Relaxed structures from a DFT study of these cases:
- MoO2Cl2 adsorbed on a full inhibitor layer of pivalic acid (bound by tBuCOOH → C5H9O* + O* + ½ H2; 2.6 per nm²) on bare Mo(110)
- the reaction [O]* + MoO2Cl2 → Cl* + [O]MoO2Cl* at a full inhibitor layer of pivalic acid (bound by tBuCOOH → C5H9O* + O* + ½ H2; 2.6 per nm²) on bare Mo(110)
- the reaction MoO2Cl2 → MoOCl2* + O* at a full inhibitor layer of pivalic acid (bound by tBuCOOH → C5H9O* + O* + ½ H2; 2.6 per nm²) on bare Mo(110)
- the reaction MoO2Cl2 → MoO2Cl2* (between the inhibitors) at a full inhibitor layer of pivalic acid (bound by tBuCOOH → C5H9O* + O* + ½ H2; 2.6 per nm²) on bare Mo(110)
- the reaction MoO2Cl2 → MoO2Cl* + Cl* at a full inhibitor layer of pivalic acid (bound by tBuCOOH → C5H9O* + O* + ½ H2; 2.6 per nm²) on bare Mo(110)
- MoO2Cl2 adsorbed on a full inhibitor layer of pivalic acid (bound by tBuCOOH → C5H9O* + O* + ½ H2; 2.6 per nm²), less one molecule per cell, on bare Mo(110)
- the reaction MoO2Cl2 → MoO2Cl* + Cl* at a full inhibitor layer of pivalic acid (bound by tBuCOOH → C5H9O* + O* + ½ H2; 2.6 per nm²), less one molecule per cell, on bare Mo(110)

They can include metastable forms and reference structures, such as a clean host or a free molecule. Learned potentials proposed many of the starting structures, and made any amorphous part.

A slab (C20Cl2H36Mo89O10), relaxed in r2SCAN+rVV10 with the first 44 atoms held:
157
Lattice="12.9631 0 0 -6.1003 11.8623 0 0 0 27.5" pbc="T T F"
Mo 6.482 0 6
Mo 9.15 0.539 6
Mo 11.819 1.078 6
Mo 1.525 1.618 6
Mo 4.194 2.157 6
Mo 6.863 2.696 6
Mo 9.532 3.235 6
Mo -0.762 3.774 6
Mo 1.906 4.314 6
Mo 4.575 4.853 6
Mo 7.244 5.392 6
Mo -3.05 5.931 6
Mo -0.381 6.47 6
Mo 2.288 7.01 6
Mo 4.957 7.549 6
Mo 7.625 8.088 6
Mo -2.669 8.627 6
Mo 0 9.166 6
Mo 2.669 9.706 6
Mo 5.338 10.245 6
Mo -4.957 10.784 6
Mo -2.288 11.323 6
Mo 0 0 8.223
Mo 2.669 0.539 8.223
Mo 5.338 1.078 8.223
Mo 8.007 1.618 8.223
Mo 10.676 2.157 8.223
Mo 0.381 2.696 8.223
Mo 3.05 3.235 8.223
Mo 5.719 3.774 8.223
Mo 8.388 4.314 8.223
Mo -1.906 4.853 8.223
Mo 0.763 5.392 8.223
Mo 3.431 5.931 8.223
Mo 6.1 6.47 8.223
Mo 8.769 7.01 8.223
Mo -1.525 7.549 8.223
Mo 1.144 8.088 8.223
Mo 3.813 8.627 8.223
Mo 6.482 9.166 8.223
Mo -3.813 9.706 8.223
Mo -1.144 10.245 8.223
Mo 1.525 10.784 8.223
Mo 4.194 11.323 8.223
Mo -0.786 3.776 10.43
Mo 4.601 4.877 10.446
Mo 7.216 5.403 10.394
Mo -0.373 6.455 10.423
Mo -0.002 9.168 10.449
Mo 5.354 10.26 10.45
Mo -2.282 11.304 10.442
Mo 6.485 0.026 10.459
Mo 9.159 0.547 10.476
Mo 11.832 1.079 10.462
Mo 1.537 1.628 10.475
Mo 4.205 2.166 10.476
Mo 6.876 2.725 10.47
Mo 9.532 3.243 10.478
Mo 1.924 4.329 10.454
Mo 9.898 5.947 10.481
Mo 2.317 7.034 10.493
Mo 4.959 7.57 10.489
Mo 7.636 8.107 10.489
Mo -2.659 8.63 10.462
Mo 2.651 9.728 10.486
Mo -4.945 10.803 10.467
Mo 12.95 0.011 12.597
Mo 5.306 1.014 12.576
Mo 10.664 2.242 12.644
Mo 0.458 2.743 12.595
Mo 3.1 3.27 12.64
Mo 5.812 3.765 12.638
Mo -1.779 4.87 12.639
Mo 0.734 5.356 12.563
Mo 6.141 6.494 12.646
Mo 8.726 7.023 12.587
Mo -1.485 7.544 12.612
Mo -1.146 10.263 12.639
Mo 2.719 0.534 12.667
Mo 8.063 1.622 12.744
Mo 8.461 4.42 12.665
Mo 3.446 5.89 12.665
Mo 1.132 8.04 12.664
Mo 3.881 8.785 12.694
Mo 6.466 9.253 12.658
Mo -3.765 9.751 12.675
Mo 1.546 10.711 12.66
Mo 4.248 11.481 12.651
O 6.391 2.16 13.799
O 1.844 6.446 13.806
O 8.75 0.048 13.864
O 2.247 9.204 13.866
O 1.062 1.193 14.054
O 4.587 7.093 14.064
O -3.104 8.097 14.056
C 2.042 2.196 14.199
C 5.459 8.18 14.24
C -2.073 9.051 14.206
O 10.91 3.535 14.281
C 9.557 3.759 14.342
H 3.205 4.473 15.276
H 0.247 10.182 15.306
H 7.323 4.918 15.413
H 7.424 9.692 15.369
H 4.321 3.089 15.493
H 5.934 10.643 15.523
H -1.128 11.29 15.534
H 7.006 3.186 15.619
H 0.729 4.17 15.625
H 0.015 7.773 15.575
C 2.211 2.571 15.67
C 5.635 8.496 15.726
C -1.656 9.172 15.669
C 3.382 3.541 15.827
C 9.1 3.745 15.807
C -0.692 10.339 15.848
H -1.548 7 15.893
H 7.339 7.163 15.939
H 3.737 9.55 15.925
C 6.467 9.764 15.898
H 8.891 1.579 15.959
H 0.056 2.577 16.016
C 7.61 4.019 15.966
H 3.393 0.806 16.12
H 9.621 5.833 16.083
C -0.94 7.882 16.097
C 0.917 3.234 16.162
H -3.441 10.287 16.206
H 10.519 2.17 16.332
H 5.777 6.396 16.279
H 3.629 7.82 16.265
H 1.652 0.604 16.417
C 9.453 2.389 16.43
H -2.005 4.717 16.434
C 6.354 7.316 16.389
C 4.259 8.704 16.375
C 2.489 1.302 16.481
C 9.88 4.863 16.516
H -3.574 8.544 16.496
C -2.898 9.399 16.537
O 5.934 1.439 16.919
H 3.504 3.811 16.88
H -0.435 10.415 16.907
H 7.38 4.186 17.022
H 6.686 9.925 16.957
H 0.998 3.462 17.228
H -0.736 7.915 17.171
H 4.393 8.907 17.441
H 2.646 1.559 17.531
H 9.211 2.41 17.496
H 6.488 7.511 17.456
H 9.607 4.877 17.574
H -2.599 9.555 17.576
Cl 2.07 11.299 18.223
Mo 6.5 0.955 18.431
O 7.062 2.313 19.256
Cl 4.791 0.01 19.582

A slab (C20Cl2H36Mo89O10), relaxed in r2SCAN+rVV10 with the first 44 atoms held:
157
Lattice="12.9631 0 0 -6.1003 11.8623 0 0 0 27.5" pbc="T T F"
Mo 6.482 0 6
Mo 9.15 0.539 6
Mo 11.819 1.078 6
Mo 1.525 1.618 6
Mo 4.194 2.157 6
Mo 6.863 2.696 6
Mo 9.532 3.235 6
Mo -0.762 3.774 6
Mo 1.906 4.314 6
Mo 4.575 4.853 6
Mo 7.244 5.392 6
Mo -3.05 5.931 6
Mo -0.381 6.47 6
Mo 2.288 7.01 6
Mo 4.957 7.549 6
Mo 7.625 8.088 6
Mo -2.669 8.627 6
Mo 0 9.166 6
Mo 2.669 9.706 6
Mo 5.338 10.245 6
Mo -4.957 10.784 6
Mo -2.288 11.323 6
Mo 0 0 8.223
Mo 2.669 0.539 8.223
Mo 5.338 1.078 8.223
Mo 8.007 1.618 8.223
Mo 10.676 2.157 8.223
Mo 0.381 2.696 8.223
Mo 3.05 3.235 8.223
Mo 5.719 3.774 8.223
Mo 8.388 4.314 8.223
Mo -1.906 4.853 8.223
Mo 0.763 5.392 8.223
Mo 3.431 5.931 8.223
Mo 6.1 6.47 8.223
Mo 8.769 7.01 8.223
Mo -1.525 7.549 8.223
Mo 1.144 8.088 8.223
Mo 3.813 8.627 8.223
Mo 6.482 9.166 8.223
Mo -3.813 9.706 8.223
Mo -1.144 10.245 8.223
Mo 1.525 10.784 8.223
Mo 4.194 11.323 8.223
Mo -0.794 3.769 10.446
Mo 1.922 4.332 10.444
Mo 4.604 4.873 10.435
Mo 7.217 5.396 10.381
Mo -0.366 6.475 10.434
Mo -0.003 9.169 10.449
Mo -4.948 10.797 10.438
Mo -2.29 11.305 10.428
Mo 6.485 0.023 10.451
Mo 9.17 0.556 10.493
Mo 11.829 1.076 10.489
Mo 1.533 1.626 10.476
Mo 4.21 2.168 10.465
Mo 6.883 2.718 10.47
Mo 9.538 3.247 10.466
Mo 9.902 5.946 10.472
Mo 2.32 7.043 10.505
Mo 4.955 7.564 10.489
Mo 7.626 8.097 10.476
Mo -2.665 8.63 10.459
Mo 2.661 9.726 10.493
Mo 5.357 10.253 10.468
Mo -0.006 0.034 12.633
Mo 5.3 1.001 12.563
Mo 0.5 2.787 12.596
Mo 3.143 3.295 12.619
Mo 5.842 3.735 12.64
Mo 8.462 4.397 12.641
Mo -1.781 4.891 12.623
Mo 0.728 5.379 12.567
Mo 6.14 6.456 12.613
Mo 8.724 6.994 12.559
Mo -1.478 7.583 12.637
Mo -3.806 9.768 12.638
Mo -1.153 10.245 12.636
Mo 1.511 10.698 12.616
Mo 2.722 0.555 12.651
Mo 3.43 5.902 12.654
Mo 1.112 8.073 12.721
Mo 6.441 9.241 12.651
Mo 4.211 11.401 12.665
Mo 8.1 1.662 12.75
Mo 10.677 2.272 12.758
Mo 3.873 8.806 12.753
O 6.387 2.112 13.8
O 1.841 6.464 13.817
O 1.19 1.259 14.043
O 4.598 7.012 14.047
O -3.194 8.079 14.013
O 2.547 11.811 13.979
O 2.19 9.304 14.091
C 2.119 2.298 14.198
C 5.54 8.033 14.226
C -2.268 9.119 14.191
O 10.847 3.699 14.305
C 9.468 3.691 14.384
Cl 11.439 0.616 14.556
H 3.467 4.467 15.244
H 7.238 9.811 15.238
H -0.176 10.306 15.168
H 7.009 4.196 15.37
H 7.922 7.314 15.408
H 0.964 4.475 15.519
H -1.502 11.422 15.453
H 4.403 3 15.626
C 2.242 2.71 15.668
H 6.677 6.102 15.737
H -0.476 7.753 15.705
C 5.936 8.137 15.7
C -1.998 9.323 15.671
Mo 2.244 10.718 15.726
H 0.079 2.969 15.833
C -1.052 10.489 15.805
H 7.2 2.541 15.944
C 3.496 3.563 15.865
C 9.059 3.657 15.868
H 9.226 5.833 15.888
H 5.666 10.269 15.914
C 7.022 7.105 15.986
C 6.464 9.538 15.968
H -3.795 10.496 15.987
C 0.996 3.522 16.055
C 7.553 3.561 16.076
H -2.113 7.214 16.118
C -1.397 8.026 16.226
O 7.373 0.099 16.329
H 3.185 0.847 16.267
H 9.414 1.544 16.262
H 3.846 8.343 16.265
H -2.268 4.989 16.397
C 9.605 4.977 16.443
H -3.951 8.791 16.445
C -3.278 9.644 16.433
O 3.767 10.981 16.399
H 1.425 0.862 16.482
C 2.332 1.464 16.552
C 9.733 2.514 16.631
H 10.82 2.58 16.572
H 4.514 6.757 16.598
C 4.739 7.825 16.595
H -0.714 10.625 16.83
H 3.561 3.893 16.905
H 7.278 7.116 17.05
H 6.913 9.592 16.963
H 1.012 3.734 17.127
H 7.301 3.885 17.089
Cl 1.578 8.982 17.111
H -1.159 8.145 17.284
H 9.3 5.073 17.488
H -3.03 9.9 17.467
H 2.468 1.765 17.593
H 4.949 8.141 17.619
H 9.444 2.575 17.683

A slab (C20Cl2H36Mo89O10), relaxed in r2SCAN+rVV10 with the first 44 atoms held:
157
Lattice="12.9631 0 0 -6.1003 11.8623 0 0 0 27.5" pbc="T T F"
Mo 6.482 0 6
Mo 9.15 0.539 6
Mo 11.819 1.078 6
Mo 1.525 1.618 6
Mo 4.194 2.157 6
Mo 6.863 2.696 6
Mo 9.532 3.235 6
Mo -0.762 3.774 6
Mo 1.906 4.314 6
Mo 4.575 4.853 6
Mo 7.244 5.392 6
Mo -3.05 5.931 6
Mo -0.381 6.47 6
Mo 2.288 7.01 6
Mo 4.957 7.549 6
Mo 7.625 8.088 6
Mo -2.669 8.627 6
Mo 0 9.166 6
Mo 2.669 9.706 6
Mo 5.338 10.245 6
Mo -4.957 10.784 6
Mo -2.288 11.323 6
Mo 0 0 8.223
Mo 2.669 0.539 8.223
Mo 5.338 1.078 8.223
Mo 8.007 1.618 8.223
Mo 10.676 2.157 8.223
Mo 0.381 2.696 8.223
Mo 3.05 3.235 8.223
Mo 5.719 3.774 8.223
Mo 8.388 4.314 8.223
Mo -1.906 4.853 8.223
Mo 0.763 5.392 8.223
Mo 3.431 5.931 8.223
Mo 6.1 6.47 8.223
Mo 8.769 7.01 8.223
Mo -1.525 7.549 8.223
Mo 1.144 8.088 8.223
Mo 3.813 8.627 8.223
Mo 6.482 9.166 8.223
Mo -3.813 9.706 8.223
Mo -1.144 10.245 8.223
Mo 1.525 10.784 8.223
Mo 4.194 11.323 8.223
Mo 6.475 0.017 10.432
Mo 9.145 0.545 10.447
Mo 9.502 3.266 10.432
Mo -0.766 3.739 10.409
Mo 4.608 4.88 10.446
Mo -0.386 6.435 10.437
Mo -0.005 9.173 10.445
Mo 5.342 10.246 10.444
Mo -2.281 11.305 10.426
Mo 11.846 1.064 10.455
Mo 1.541 1.614 10.482
Mo 4.198 2.172 10.466
Mo 6.869 2.733 10.462
Mo 1.911 4.305 10.462
Mo 7.259 5.413 10.464
Mo -3.038 5.95 10.526
Mo 2.313 7.025 10.479
Mo 4.967 7.555 10.483
Mo 7.628 8.125 10.483
Mo -2.679 8.632 10.513
Mo 2.652 9.728 10.478
Mo -4.952 10.795 10.453
Mo 5.295 1.048 12.549
Mo 10.653 2.218 12.539
Mo 0.762 5.337 12.537
Mo 2.683 0.581 12.641
Mo 3.064 3.269 12.625
Mo 5.813 3.783 12.615
Mo -1.149 10.279 12.613
Mo 1.566 10.726 12.632
Mo -6.072 11.832 12.586
Mo 7.979 1.575 12.667
Mo -1.818 4.9 12.681
Mo 3.433 5.888 12.651
Mo 6.155 6.497 12.68
Mo -1.408 7.578 12.729
Mo 1.093 8.033 12.667
Mo 3.872 8.775 12.679
Mo 6.448 9.231 12.65
Mo -3.762 9.79 12.682
Mo 4.278 11.412 12.708
Mo 0.293 2.82 12.774
Mo 8.553 4.377 12.751
Mo 8.689 7.016 12.778
O 6.355 2.21 13.791
O 1.827 6.452 13.794
O 2.217 9.204 13.835
O 9.132 2.705 13.923
O 8.815 0.063 13.952
O 1.165 1.129 14.063
O 4.52 7.06 14.056
C 2.007 2.254 14.204
O -2.116 6.162 14.24
O -3.474 8.501 14.23
C -2.149 9.026 14.203
O -1.26 2.47 14.259
C 9.513 5.652 14.311
C 5.41 8.115 14.25
H 0.139 10.508 14.806
Mo 10.313 1.229 14.906
H -1.286 11.586 15.035
H 3.399 4.45 15.094
H 7.061 4.978 15.266
H 6.642 10.27 15.337
H 4.42 3.011 15.389
C -0.74 10.722 15.436
H 7.931 3.476 15.588
H 0.933 4.378 15.635
H 7.629 8.84 15.62
C -1.637 9.49 15.587
H 4.083 10.148 15.559
C 2.274 2.661 15.658
C 3.522 3.547 15.71
H 0.184 8.301 15.653
C 5.491 8.479 15.733
C 9.161 5.291 15.776
H 10.533 3.591 15.889
C 7.842 4.516 15.881
C 6.722 9.352 15.929
H 3.336 8.617 16.024
H -3.474 10.572 15.986
C 4.223 9.24 16.147
H 3.384 0.868 16.152
H 0.167 2.874 16.183
C 1.084 3.459 16.21
H 8.26 7.231 16.168
H -1.229 7.419 16.214
C -0.752 8.396 16.212
H 6.342 6.538 16.265
C 10.295 4.498 16.435
H -0.318 11.025 16.398
Cl 11.835 0.541 16.469
H 1.649 0.763 16.516
C 2.517 1.421 16.517
H -1.756 5.093 16.495
C -2.802 9.88 16.498
Cl 8.658 1.155 16.585
C 9.018 6.579 16.585
H 4.607 6.672 16.552
H -3.005 7.116 16.612
C 5.555 7.211 16.59
H 3.685 3.895 16.734
H -3.388 9.024 16.815
H 7.497 4.53 16.918
H 6.823 9.653 16.974
H 1.288 3.735 17.249
H -0.501 8.671 17.24
H 4.31 9.535 17.195
H 9.995 4.211 17.445
H -2.415 10.382 17.388
H 2.722 1.724 17.546
H 8.735 6.33 17.612
H 5.752 7.488 17.628

A slab (C20Cl2H36Mo89O10, net moment 1.2 μB), relaxed in r2SCAN+rVV10 with the first 44 atoms held:
157
Lattice="12.9631 0 0 -6.1003 11.8623 0 0 0 27.5" pbc="T T F"
Mo 6.482 0 6
Mo 9.15 0.539 6
Mo 11.819 1.078 6
Mo 1.525 1.618 6
Mo 4.194 2.157 6
Mo 6.863 2.696 6
Mo 9.532 3.235 6
Mo -0.762 3.774 6
Mo 1.906 4.314 6
Mo 4.575 4.853 6
Mo 7.244 5.392 6
Mo -3.05 5.931 6
Mo -0.381 6.47 6
Mo 2.288 7.01 6
Mo 4.957 7.549 6
Mo 7.625 8.088 6
Mo -2.669 8.627 6
Mo 0 9.166 6
Mo 2.669 9.706 6
Mo 5.338 10.245 6
Mo -4.957 10.784 6
Mo -2.288 11.323 6
Mo 0 0 8.223
Mo 2.669 0.539 8.223
Mo 5.338 1.078 8.223
Mo 8.007 1.618 8.223
Mo 10.676 2.157 8.223
Mo 0.381 2.696 8.223
Mo 3.05 3.235 8.223
Mo 5.719 3.774 8.223
Mo 8.388 4.314 8.223
Mo -1.906 4.853 8.223
Mo 0.763 5.392 8.223
Mo 3.431 5.931 8.223
Mo 6.1 6.47 8.223
Mo 8.769 7.01 8.223
Mo -1.525 7.549 8.223
Mo 1.144 8.088 8.223
Mo 3.813 8.627 8.223
Mo 6.482 9.166 8.223
Mo -3.813 9.706 8.223
Mo -1.144 10.245 8.223
Mo 1.525 10.784 8.223
Mo 4.194 11.323 8.223
Mo 6.468 0.013 10.43
Mo 9.131 0.537 10.435
Mo 11.852 1.063 10.446
Mo 9.516 3.276 10.441
Mo -0.761 3.75 10.41
Mo 4.615 4.885 10.449
Mo 5.341 10.253 10.446
Mo -4.951 10.795 10.45
Mo -2.286 11.299 10.428
Mo 1.549 1.611 10.471
Mo 4.2 2.171 10.468
Mo 6.868 2.736 10.458
Mo 1.923 4.31 10.458
Mo 7.262 5.418 10.458
Mo -3.036 5.956 10.54
Mo -0.391 6.429 10.457
Mo 2.315 7.029 10.476
Mo 4.97 7.56 10.48
Mo 7.629 8.128 10.48
Mo -2.678 8.627 10.515
Mo -0.009 9.168 10.451
Mo 2.65 9.73 10.476
Mo 5.281 1.045 12.549
Mo 10.621 2.191 12.512
Mo 0.817 5.365 12.529
Mo 2.666 0.59 12.633
Mo 3.074 3.273 12.627
Mo 5.817 3.792 12.617
Mo -1.152 10.267 12.62
Mo 1.565 10.73 12.632
Mo -6.089 11.851 12.598
Mo 7.958 1.574 12.657
Mo 0.312 2.832 12.744
Mo 8.547 4.384 12.716
Mo 3.455 5.913 12.656
Mo 6.162 6.512 12.677
Mo -1.419 7.523 12.737
Mo 1.098 8.045 12.671
Mo 3.876 8.786 12.667
Mo 6.451 9.246 12.655
Mo -3.767 9.794 12.682
Mo 4.278 11.457 12.708
Mo -1.716 4.786 12.786
Mo 8.7 7.014 12.762
O 6.337 2.208 13.787
O 1.855 6.476 13.804
O 2.232 9.214 13.83
O 8.81 0.07 13.944
O 9.086 2.718 13.902
O 1.108 1.198 14.07
O -1.304 2.903 14.081
O 4.546 7.103 14.069
C 2.031 2.25 14.199
O -3.473 8.489 14.217
C -2.152 9.02 14.198
C 9.527 5.639 14.292
O -2.104 6.145 14.274
C 5.417 8.174 14.262
H 0.036 10.575 14.672
Mo 10.228 1.327 14.96
H 3.545 4.368 15.039
H -1.368 11.617 15.111
H 7.015 5.045 15.266
H 4.467 2.89 15.435
H 6.596 10.391 15.379
C -0.779 10.744 15.407
H 7.846 3.51 15.549
H 4.088 10.242 15.541
C 2.296 2.677 15.648
H 1.094 4.493 15.575
H 0.205 8.344 15.633
H 7.619 8.975 15.641
C -1.643 9.492 15.58
C 3.593 3.489 15.702
C 5.483 8.566 15.741
C 9.13 5.287 15.754
C 7.792 4.549 15.859
H 10.364 3.496 15.996
H 3.32 8.719 16.003
C 6.698 9.463 15.951
H -3.49 10.548 16.005
H 0.186 3.049 16.069
C 1.143 3.561 16.147
H 8.304 7.274 16.074
C 4.212 9.333 16.133
H 3.302 0.847 16.218
H -1.187 7.429 16.199
C -0.731 8.417 16.197
H 6.362 6.654 16.331
H -0.242 10.997 16.326
H -1.778 4.987 16.428
H 1.554 0.829 16.528
C 2.451 1.447 16.541
C 10.223 4.474 16.454
C 9.013 6.596 16.537
C -2.799 9.867 16.508
Cl 11.801 0.838 16.552
Cl 8.554 1.063 16.608
H 4.616 6.751 16.558
H -2.987 7.09 16.588
C 5.549 7.312 16.619
H 3.742 3.881 16.712
H -3.366 9.005 16.841
H 7.464 4.553 16.902
H 6.786 9.745 17.003
H 1.313 3.815 17.198
H -0.481 8.696 17.224
H 4.289 9.634 17.181
H -2.403 10.379 17.389
H 9.938 4.303 17.495
H 2.638 1.765 17.57
H 8.68 6.381 17.556
H 5.705 7.61 17.658

A slab (C20Cl2H36Mo89O10), relaxed in r2SCAN+rVV10 with the first 44 atoms held:
157
Lattice="12.9631 0 0 -6.1003 11.8623 0 0 0 27.5" pbc="T T F"
Mo 6.482 0 6
Mo 9.15 0.539 6
Mo 11.819 1.078 6
Mo 1.525 1.618 6
Mo 4.194 2.157 6
Mo 6.863 2.696 6
Mo 9.532 3.235 6
Mo -0.762 3.774 6
Mo 1.906 4.314 6
Mo 4.575 4.853 6
Mo 7.244 5.392 6
Mo -3.05 5.931 6
Mo -0.381 6.47 6
Mo 2.288 7.01 6
Mo 4.957 7.549 6
Mo 7.625 8.088 6
Mo -2.669 8.627 6
Mo 0 9.166 6
Mo 2.669 9.706 6
Mo 5.338 10.245 6
Mo -4.957 10.784 6
Mo -2.288 11.323 6
Mo 0 0 8.223
Mo 2.669 0.539 8.223
Mo 5.338 1.078 8.223
Mo 8.007 1.618 8.223
Mo 10.676 2.157 8.223
Mo 0.381 2.696 8.223
Mo 3.05 3.235 8.223
Mo 5.719 3.774 8.223
Mo 8.388 4.314 8.223
Mo -1.906 4.853 8.223
Mo 0.763 5.392 8.223
Mo 3.431 5.931 8.223
Mo 6.1 6.47 8.223
Mo 8.769 7.01 8.223
Mo -1.525 7.549 8.223
Mo 1.144 8.088 8.223
Mo 3.813 8.627 8.223
Mo 6.482 9.166 8.223
Mo -3.813 9.706 8.223
Mo -1.144 10.245 8.223
Mo 1.525 10.784 8.223
Mo 4.194 11.323 8.223
Mo -0.802 3.765 10.446
Mo 1.916 4.329 10.437
Mo 4.6 4.874 10.433
Mo 7.219 5.397 10.393
Mo -0.371 6.468 10.422
Mo -4.949 10.798 10.448
Mo -2.286 11.309 10.435
Mo 6.498 0.025 10.465
Mo 9.146 0.554 10.481
Mo 11.826 1.09 10.47
Mo 1.528 1.626 10.485
Mo 4.205 2.164 10.465
Mo 6.869 2.72 10.473
Mo 9.517 3.243 10.48
Mo -3.061 5.951 10.47
Mo 2.32 7.033 10.49
Mo 4.962 7.561 10.481
Mo 7.634 8.101 10.483
Mo -2.658 8.63 10.461
Mo 0.013 9.189 10.469
Mo 2.653 9.715 10.463
Mo 5.355 10.252 10.46
Mo 4.261 11.353 12.522
Mo 5.289 1.03 12.564
Mo 0.48 2.78 12.59
Mo 3.119 3.282 12.625
Mo 5.816 3.759 12.633
Mo 8.479 4.406 12.642
Mo -1.776 4.888 12.624
Mo 0.735 5.379 12.553
Mo 3.441 5.883 12.645
Mo 6.14 6.472 12.624
Mo 8.719 7.005 12.566
Mo -1.489 7.567 12.633
Mo -1.119 10.258 12.615
Mo 0.008 0.031 12.652
Mo 2.702 0.551 12.664
Mo 1.128 8.054 12.673
Mo 3.863 8.78 12.704
Mo 6.475 9.209 12.671
Mo -3.79 9.779 12.658
Mo 1.532 10.752 12.746
Mo 8.063 1.549 12.784
Mo 10.605 2.203 12.758
O 6.36 2.194 13.807
O 1.839 6.458 13.798
O 2.25 9.202 13.889
O 4.584 7.048 14.025
O -3.112 8.058 14.023
O 1.154 1.27 14.076
C 2.084 2.31 14.217
C -2.238 9.157 14.173
O 11.009 3.639 14.285
C 9.662 3.867 14.327
C 5.463 8.119 14.255
O 8.03 0.058 14.494
Cl 11.312 0.531 14.538
H -0.362 10.82 15.119
H 7.245 4.725 15.194
H 3.153 4.678 15.291
H 0.667 4.331 15.448
H 7.172 9.788 15.363
H -1.943 11.551 15.398
H 4.28 3.318 15.556
H -0.032 8.313 15.595
C -1.92 9.408 15.639
C 2.174 2.765 15.68
H 7.286 3.039 15.708
H 9.427 6.205 15.658
C -1.263 10.772 15.746
C 9.21 4.035 15.786
H 7.456 7.07 15.777
C 5.649 8.284 15.764
H 0.008 2.75 15.912
C 3.323 3.758 15.859
C 7.696 4.026 15.907
H -1.446 7.327 16.017
H 3.599 8.972 16.015
H 5.656 10.43 16.023
C 0.845 3.437 16.054
H 5.96 6.165 16.066
C -0.979 8.304 16.138
C 6.354 9.598 16.069
H -3.864 10.222 16.13
H 9.584 1.946 16.227
H -2.085 5.349 16.203
C 9.789 5.373 16.263
C 6.48 7.103 16.264
Mo 2.011 11.52 16.316
H 1.659 0.784 16.437
H 3.823 7.27 16.398
H -3.732 8.481 16.431
H 3.399 1.147 16.455
C 4.285 8.256 16.462
C -3.198 9.43 16.477
C 2.404 1.564 16.602
C 9.806 2.924 16.647
O 1.501 9.944 16.621
H 10.89 3.007 16.716
H -0.98 10.981 16.777
H 3.403 4.04 16.912
H 7.396 4.328 16.913
O 3.608 11.588 16.872
H 0.867 3.737 17.105
H 6.782 9.573 17.075
H -0.751 8.453 17.196
H 9.505 5.546 17.304
H 6.63 7.185 17.344
H 4.409 8.52 17.514
H -2.946 9.633 17.521
Cl 6.863 1.06 17.62
H 2.332 1.89 17.642
H 9.384 2.965 17.653
